Relaxed surfaces of TiSiGe (Cmcm)

Miller indices refer to the conventional cell with roughly a = 3.7 Å, b = 13.8 Å, c = 3.6 Å. A slab's termination, or an adsorbate's site, needn't be the most stable one. Unless it was free, the lattice is the bulk crystal's, which may come from another functional.

A (111) slab (20 Ge, 20 Si and 20 Ti atoms), relaxed in r2SCAN:
60
Lattice="7.1762 0 0 1.8108 10.0762 0 0 0 27.2854" pbc="T T F"
Ge 2.518 1.186 7.139
Ge 4.759 8.753 7.414
Si 0.174 0.592 8.111
Si 1.104 5.672 8.075
Ti 1.221 3.061 8.433
Ti 2.248 8.087 8.41
Si 6.856 7.3 8.893
Si 5.946 2.261 8.965
Ti 6.711 9.88 9.067
Ti 5.951 4.877 9.194
Ge 3.422 4.004 9.474
Ge 3.866 6.489 9.697
Ge 2.922 1.484 9.754
Ge 4.232 9.046 9.894
Si 7.397 3.23 10.715
Si 8.292 8.26 10.658
Ti 0.411 0.624 10.797
Ti 1.312 5.676 10.798
Ti 4.918 2.41 11.502
Ti 5.833 7.456 11.498
Si 6.879 9.868 11.634
Si 5.955 4.825 11.685
Ge 2.938 4.08 12.231
Ge 3.348 6.598 12.328
Ge 2.438 1.572 12.367
Ge 3.801 9.116 12.464
Si 6.565 0.826 13.172
Si 7.48 5.871 13.176
Ti 7.622 3.244 13.292
Ti 8.53 8.286 13.266
Ti 4.917 5.027 14.02
Ti 5.825 10.069 13.994
Si 5.071 2.411 14.113
Si 5.967 7.442 14.11
Ge 2.47 4.196 14.822
Ge 2.022 1.665 14.919
Ge 2.922 6.715 14.958
Ge 3.333 9.232 15.055
Si 7.492 8.487 15.6
Si 6.568 3.445 15.651
Ti 6.718 0.827 15.783
Ti 7.614 5.857 15.787
Ti 4.049 2.612 16.488
Ti 4.958 7.637 16.488
Si 4.239 0.007 16.57
Si 5.155 5.053 16.628
Ge 2.039 4.267 17.391
Ge 1.538 1.753 17.531
Ge 2.405 6.824 17.588
Ge 2.848 9.309 17.811
Ti 7.496 8.436 18.092
Ti 6.736 3.433 18.218
Si 5.69 0.976 18.32
Si 6.591 6.013 18.392
Ti 3.239 0.175 18.853
Ti 4.022 5.226 18.875
Si 4.286 2.644 19.175
Si 5.167 7.641 19.21
Ge 1.512 4.559 19.871
Ge 1.942 2.05 20.146

A (261) slab (16 Ge, 16 Si and 16 Ti atoms), relaxed in r2SCAN:
48
Lattice="8.1133 0 0 -2.4025 8.4685 0 0 0 24.6351" pbc="T T F"
Ge -0.679 8.236 7.054
Si 0.847 3.066 7.588
Si 2.532 4.649 7.747
Ti 0.116 5.617 7.691
Ge 1.642 7.868 7.873
Ti 3.105 1.968 8.06
Ge 4.056 7.497 8.374
Si 5.609 1.973 8.741
Ti 4.842 4.679 8.948
Si -0.864 3.675 9.046
Ge -1.665 6.961 9.112
Ti -0.027 1.085 9.258
Ge 0.776 6.508 10.008
Si 2.369 1.043 10.247
Ti 1.588 3.822 10.171
Si 4.018 2.773 10.43
Ge 3.237 6.057 10.529
Ti 4.814 0.164 10.57
Ge 5.643 5.571 11.309
Ti 6.405 2.885 11.437
Si 7.231 0.194 11.523
Si 0.746 1.93 11.762
Ti -0.84 7.703 11.869
Ge -0.055 5.037 11.999
Ge 2.405 4.667 12.636
Ti 3.19 2.001 12.766
Si 1.604 7.773 12.873
Si 5.634 1.041 13.112
Ti 4.058 6.819 13.198
Ge 4.82 4.132 13.326
Ti -0.062 1.071 14.065
Ge -0.888 3.646 14.106
Si -1.668 6.93 14.205
Si 2.384 0.192 14.388
Ti 0.762 5.882 14.464
Ge 1.574 3.195 14.627
Ti 4.78 0.15 15.378
Ge 4.015 2.742 15.523
Si 3.214 6.028 15.589
Ti 5.621 5.025 15.687
Si 4.854 7.73 15.894
Ge 6.407 2.207 16.261
Ti -0.755 7.735 16.575
Ge 0.708 1.835 16.762
Ti 2.234 4.087 16.944
Si -0.182 5.054 16.888
Si 1.503 6.637 17.047
Ge 3.029 1.468 17.581

A (151) slab (24 Ge, 24 Si and 24 Ti atoms), relaxed in r2SCAN:
72
Lattice="5.1188 0 0 -2.4553 18.8878 0 0 0 25.9966" pbc="T T F"
Ge 3.665 2.188 7.016
Ge 0.818 1.378 7.376
Ti 1.828 3.735 8.034
Si 4.394 4.306 8.148
Si 0.669 6.158 8.238
Ti 0.592 13.278 8.156
Si 3.178 13.62 8.196
Si -0.599 15.546 8.259
Ti 3.197 6.514 8.888
Ge -0.651 9.067 8.937
Ti 1.989 15.922 8.926
Ge -1.822 18.316 8.898
Ge 1.896 9.112 8.955
Ge 0.735 18.455 9.155
Ti 4.394 1.959 9.749
Ti 3.206 11.389 9.761
Si 0.647 11.611 9.999
Si 1.856 2.318 10.113
Si 3.158 4.329 10.244
Si 1.938 13.705 10.297
Ti 0.579 4.829 10.632
Ti -0.634 14.272 10.656
Ge -0.661 7.341 11.04
Ge 1.885 7.329 11.003
Ge -1.882 16.685 11.144
Ge 0.682 16.708 11.093
Ti 1.861 0.174 11.599
Ti 0.639 9.616 11.64
Si 4.413 0.61 11.98
Si 3.185 10.067 11.984
Si 0.585 2.627 12.102
Si -0.601 12.038 12.064
Ti 3.139 3.088 12.522
Ti 1.943 12.523 12.551
Ge -0.681 5.514 12.939
Ge 1.873 5.539 12.973
Ge -1.873 14.897 13.023
Ge 0.681 14.922 13.057
Ti 3.176 7.914 13.446
Ti 1.98 17.348 13.474
Si 0.601 8.398 13.933
Si -0.585 17.81 13.894
Si 3.162 0.938 14.016
Si 1.934 10.369 14.013
Ti 0.594 1.374 14.397
Ti -0.639 10.82 14.357
Ge 4.437 3.729 14.904
Ge 1.882 3.751 14.852
Ge 0.661 13.095 14.957
Ge 3.234 13.107 14.994
Ti 0.634 6.164 15.341
Ti -0.579 15.607 15.365
Si 3.181 6.731 15.7
Si 1.961 16.107 15.752
Si -1.856 18.118 15.884
Si -0.647 8.825 15.997
Ti 1.913 9.047 16.235
Ti 0.725 18.477 16.247
Ge 4.384 1.981 16.842
Ge 3.222 11.324 17.042
Ge 1.822 2.12 17.099
Ti 3.13 4.514 17.07
Ge 0.651 11.369 17.059
Ti 1.922 13.922 17.109
Si 0.599 4.89 17.737
Si 1.941 6.816 17.8
Ti -0.592 7.158 17.841
Si -0.669 14.278 17.758
Si 0.725 16.13 17.849
Ti -1.828 16.702 17.963
Ge 1.637 0.17 18.621
Ge 1.453 18.248 18.981

A (281) slab (18 Ge, 18 Si and 18 Ti atoms), relaxed in r2SCAN:
54
Lattice="8.1133 0 0 0.8534 9.4851 0 0 0 24.7493" pbc="T T F"
Ge 5.731 2.076 7.329
Si 2.469 5.398 7.394
Ge 8.071 1.232 7.713
Ti 4.775 4.43 7.826
Si 4.141 6.994 7.839
Ti 1.761 7.985 7.888
Ge 2.422 0.717 8.266
Si 7.243 4.226 8.48
Ti 1.602 3.232 8.832
Ge 4.835 0.105 8.865
Si 0.788 5.862 8.959
Ti 6.465 6.851 9.024
Ge 8.092 9.064 9.553
Si 4.01 3.002 9.702
Ti 6.455 2.153 10.032
Ti 3.225 5.83 10.091
Si 5.642 4.74 10.261
Ge 2.446 8.552 10.268
Si 0.778 2.007 10.934
Ge 4.858 7.929 10.852
Ti 3.23 1.025 11.152
Ti 8.066 4.726 11.224
Si 2.412 3.687 11.387
Ge 7.294 7.391 11.477
Ge 1.614 6.794 12.046
Si 5.643 0.938 12.151
Ti 8.947 9.436 12.31
Ti 4.825 3.626 12.439
Si 7.276 2.639 12.598
Ge 4.044 6.268 12.703
Ge 6.477 5.671 13.272
Si 3.246 9.374 13.362
Ti 5.706 8.335 13.525
Ti 1.575 2.552 13.597
Si 4.027 1.569 13.815
Ge 0.8 5.133 13.897
Ge 3.212 4.51 14.482
Si 8.129 8.322 14.488
Ti 6.463 1.423 14.718
Ti 2.434 7.231 14.658
Si 0.795 0.575 15.048
Ge 5.68 3.998 15.196
Ti 7.306 6.21 15.725
Si 4.871 7.199 15.79
Ti 3.203 0.344 15.917
Ge 8.083 3.471 15.884
Si 6.529 8.835 16.27
Ge 2.383 2.859 16.483
Ti 3.897 5.077 16.861
Si 1.518 6.068 16.91
Ti 0.884 8.632 16.923
Ge 4.847 2.345 17.036
Ge 7.187 1.501 17.421
Si 3.19 7.663 17.356

A (140) slab (18 Ge, 18 Si and 18 Ti atoms), relaxed in r2SCAN:
54
Lattice="3.6342 0 0 0 20.0227 0 0 0 25.8064" pbc="T T F"
Si 0.909 15.727 7.284
Ge 0.909 10.177 7.609
Ti 0.909 13.037 7.91
Ge 2.726 19.969 7.878
Ti 2.726 17.41 8.275
Si 2.726 14.766 8.423
Si 0.909 6.994 8.517
Ge 0.909 1.546 8.724
Ge 2.726 11.376 8.935
Ti 0.909 4.3 9.111
Ti 2.726 8.743 9.436
Si 2.726 6.04 9.643
Si 0.909 18.459 9.709
Ti 0.909 15.532 10.202
Ge 2.726 2.715 10.291
Ge 0.909 12.715 10.432
Ti 2.726 0.073 10.665
Si 2.726 17.322 10.897
Si 0.909 9.654 11.025
Ti 0.909 6.82 11.399
Ge 2.726 14.085 11.635
Ge 0.909 4.018 11.665
Ti 2.726 11.338 11.951
Si 2.726 8.567 12.164
Si 0.909 0.92 12.351
Ti 0.909 18.118 12.613
Ge 2.726 5.385 12.884
Ge 0.909 15.382 12.923
Ti 2.726 2.65 13.194
Si 2.726 19.847 13.456
Si 0.909 12.2 13.643
Ti 0.909 9.429 13.855
Ge 2.726 16.75 14.141
Ge 0.909 6.683 14.171
Ti 2.726 13.947 14.407
Si 2.726 11.114 14.782
Si 0.909 3.446 14.91
Ti 0.909 0.672 15.142
Ge 2.726 8.053 15.374
Ge 0.909 18.052 15.516
Ti 2.726 5.236 15.604
Si 2.726 2.309 16.097
Si 0.909 14.728 16.163
Ti 0.909 12.024 16.371
Ti 2.726 16.467 16.696
Ge 0.909 9.391 16.871
Ge 2.726 19.222 17.082
Si 2.726 13.774 17.289
Si 0.909 6.001 17.383
Ti 0.909 3.357 17.532
Ge 0.909 0.799 17.929
Ti 2.726 7.73 17.896
Ge 2.726 10.59 18.197
Si 2.726 5.04 18.522

A (111) slab (10 Ge, 10 Si and 10 Ti atoms), relaxed in r2SCAN with the first 10 atoms held:
30
Lattice="5.1188 0 0 -1.2693 7.0631 0 0 0 26.5172" pbc="T T F"
Ge 0.583 2.139 11.616
Ge 3.142 2.142 11.616
Si 3.142 6.309 12.384
Ti 0.583 6.935 12.499
Ti -0.708 3.945 13.25
Si 1.852 4.572 13.365
Ge 0.562 1.678 14.133
Ge 3.121 1.675 14.133
Si 0.562 5.845 14.901
Ti 3.121 6.471 15.016
Si 4.48 0.062 7.35
Ti 1.91 0.61 7.715
Si 1.875 5.426 8.262
Ti -0.698 4.953 8.454
Ge 0.601 2.628 8.779
Ge 3.173 2.615 8.887
Si 0.631 6.703 9.976
Ti 4.424 0.285 10.052
Ti 1.878 4.401 10.767
Si -0.68 4.974 10.925
Ti 1.82 3.507 15.745
Si 4.337 4.177 15.857
Ge 0.553 1.222 16.707
Ge 3.105 1.181 16.78
Ti 0.569 5.962 17.456
Si 3.156 5.402 17.643
Ti 4.418 3.052 18.106
Si 1.782 3.72 18.437
Ge 0.412 0.5 19.181
Ge 2.764 1.511 19.498
